Relaxed structures: SrCu3O4

One point defect at a time was put into SrCu3O4: Sr-on-Cu antisite (site 2 of 2); Sr vacancy; Cu interstitial. The perfect cell has 32 atoms. Its lattice was held, and the atoms relaxed.

A neutral Sr-on-Cu antisite (site 2 of 2) in SrCu3O4 (Cmmm), 32-atom cell, spin-polarized, relaxed in r2SCAN (doubtful):
32
Lattice="-5.4682 0 -3.5572 5.4682 0 -3.5572 0 -10.9179 -3.5572" pbc="T T T"
Sr -0.042 -10.868 -10.476
Cu 0.002 -8.203 -8.83
O -1.375 -9.557 -8.682
O 1.397 -9.504 -8.712
Cu 2.734 -10.908 -8.619
Sr 0.042 -10.868 -6.919
Cu -2.734 -2.746 -5.646
O 1.359 -6.876 -5.461
O 4.109 -6.876 -5.461
O -4.12 -6.846 -5.514
O -1.348 -6.846 -5.514
Cu -0.026 -5.484 -5.513
O 1.268 -4.153 -5.48
O 4.2 -4.153 -5.48
Cu -2.734 -8.181 -5.431
O -4.093 -4.077 -5.441
O -1.376 -4.077 -5.441
Cu -0.002 -8.203 -5.273
Cu 2.734 -8.206 -5.285
O -1.398 -9.504 -5.155
Cu 0.016 -2.728 -5.201
O 1.375 -9.557 -5.124
O -1.42 -1.429 -5.057
O 1.267 -1.251 -5.13
Cu -2.734 -0.006 -5.092
Sr 2.734 -5.388 -3.757
Sr -2.734 -5.678 -3.709
Sr -2.734 -2.546 -2.911
Cu 0.026 -5.484 -1.956
Cu -0.016 -2.728 -1.644
O -1.267 -1.251 -1.573
O 1.42 -1.429 -1.499

A neutral Sr-on-Cu antisite (site 2 of 2) in SrCu3O4 (Cmmm), 32-atom cell, spin-polarized, relaxed in PBEsol (doubtful):
32
Lattice="-5.4335 0 -3.5603 5.4335 0 -3.5603 0 -10.8701 -3.5603" pbc="T T T"
Sr -0.047 -10.817 -10.485
Cu 0.001 -8.166 -8.832
O -1.348 -9.507 -8.686
O 1.383 -9.453 -8.741
Cu 2.717 -10.866 -8.618
Sr 0.047 -10.817 -6.925
Cu -2.717 -2.741 -5.636
Cu -2.717 -8.142 -5.464
O -4.096 -6.809 -5.511
O -1.338 -6.809 -5.511
Cu -0.022 -5.462 -5.525
O 1.269 -4.14 -5.485
O 4.164 -4.14 -5.485
O 1.372 -6.848 -5.447
O 4.062 -6.848 -5.447
O -4.061 -4.056 -5.447
O -1.372 -4.056 -5.447
Cu -0.001 -8.166 -5.271
Cu 2.717 -8.179 -5.278
O -1.383 -9.453 -5.181
Cu 0.027 -2.715 -5.204
O 1.348 -9.507 -5.125
O -1.401 -1.447 -5.062
O 1.233 -1.239 -5.145
Cu -2.717 -0.01 -5.095
Sr 2.717 -5.36 -3.764
Sr -2.717 -5.666 -3.715
Sr -2.717 -2.516 -2.908
Cu 0.022 -5.462 -1.964
Cu -0.027 -2.715 -1.644
O -1.233 -1.239 -1.585
O 1.401 -1.447 -1.502

A neutral Sr vacancy in SrCu3O4 (Cmmm), 32-atom cell, spin-polarized, relaxed in r2SCAN (doubtful):
{"group": "Fmmm", "cell": {"a": 7.114, "b": 10.936, "c": 21.836}, "sites": [["Cu", "8d", 0.25, 0, 0.25], ["Cu", "8e", 0.25, 0.25, 0], ["Cu", "16j", 0.25, 0.25, 0.1265], ["Cu", "16n", 0.2447, 0, 0.1214], ["O", "32p", 0.2311, 0.1327, 0.4341], ["O", "32p", 0.2478, 0.1233, 0.1859], ["Sr", "4b", 0, 0, 0.5], ["Sr", "8c", 0, 0.25, 0.25]]}

A neutral Sr vacancy in SrCu3O4 (Cmmm), 32-atom cell, spin-polarized, relaxed in PBEsol (doubtful):
{"group": "Fmmm", "cell": {"a": 7.121, "b": 10.867, "c": 21.74}, "sites": [["Cu", "8d", 0.25, 0, 0.25], ["Cu", "8e", 0.25, 0.25, 0], ["Cu", "16j", 0.25, 0.25, 0.127], ["Cu", "16n", 0.2436, 0, 0.1206], ["O", "32p", 0.2311, 0.1324, 0.4346], ["O", "32p", 0.2478, 0.1223, 0.1857], ["Sr", "4b", 0, 0, 0.5], ["Sr", "8c", 0, 0.25, 0.25]]}

A neutral Cu interstitial in SrCu3O4 (Cmmm), 32-atom cell, spin-polarized, relaxed in r2SCAN:
33
Lattice="-5.4682 0 -3.5572 5.4682 0 -3.5572 0 -10.9179 -3.5572" pbc="T T T"
O 1.283 -9.491 -8.881
Cu -2.786 -10.841 -8.816
O -1.447 -9.454 -8.784
Cu -0.061 -8.123 -8.785
Sr -0.051 -10.876 -7.114
Sr 5.15 -10.574 -7.114
Cu -2.709 -2.742 -5.531
Cu -2.786 -10.841 -5.412
O -1.447 -9.454 -5.445
Cu -0.061 -8.123 -5.444
O -1.416 -6.778 -5.356
O 1.309 -6.784 -5.383
Cu -0.033 -5.424 -5.352
O -4.136 -4.054 -5.393
O -1.38 -4.08 -5.384
O -1.388 -1.312 -5.393
O 1.283 -9.491 -5.347
Cu -2.808 -8.124 -5.348
Cu 2.66 -8.124 -5.324
O -4.16 -6.784 -5.288
O 4.052 -6.778 -5.315
Cu 5.436 -5.424 -5.32
O 1.332 -4.054 -5.278
O 4.088 -4.08 -5.288
Cu -0.054 -2.706 -5.339
O 1.367 -1.377 -5.286
Cu 2.76 -2.742 -5.14
Sr 2.675 -5.485 -3.557
Sr -2.759 -5.385 -3.557
Cu -3.84 -1.624 -3.557
Cu -0.054 -2.706 -1.775
O 1.367 -1.377 -1.829
O -1.388 -1.312 -1.721

A neutral Cu interstitial in SrCu3O4 (Cmmm), 32-atom cell, spin-polarized, relaxed in PBEsol (doubtful):
33
Lattice="-5.4335 0 -3.5603 5.4335 0 -3.5603 0 -10.8701 -3.5603" pbc="T T T"
O 1.267 -9.455 -8.895
O -1.427 -9.404 -8.776
Cu -0.049 -8.087 -8.784
Cu -2.768 -10.795 -8.724
Sr -0.009 -10.83 -7.121
Sr 5.073 -10.522 -7.121
Cu -2.768 -10.795 -5.517
O -1.427 -9.404 -5.465
Cu -0.049 -8.087 -5.458
Cu -2.683 -2.721 -5.535
Cu -2.795 -8.093 -5.352
O -1.415 -6.762 -5.368
O 1.316 -6.752 -5.389
Cu -0.029 -5.398 -5.357
O -1.383 -4.07 -5.391
O -4.097 -4.024 -5.395
Cu -0.065 -2.695 -5.354
O -1.371 -1.29 -5.387
O 1.267 -9.455 -5.347
Cu 2.638 -8.093 -5.329
O -4.118 -6.752 -5.292
O 4.018 -6.762 -5.312
Cu 5.404 -5.398 -5.324
O 4.05 -4.07 -5.29
O 1.336 -4.024 -5.286
O 1.344 -1.38 -5.294
Cu 2.751 -2.721 -5.146
Sr 2.659 -5.459 -3.56
Sr -2.739 -5.358 -3.56
Cu -3.841 -1.638 -3.56
Cu -0.065 -2.695 -1.767
O 1.344 -1.38 -1.827
O -1.371 -1.29 -1.734
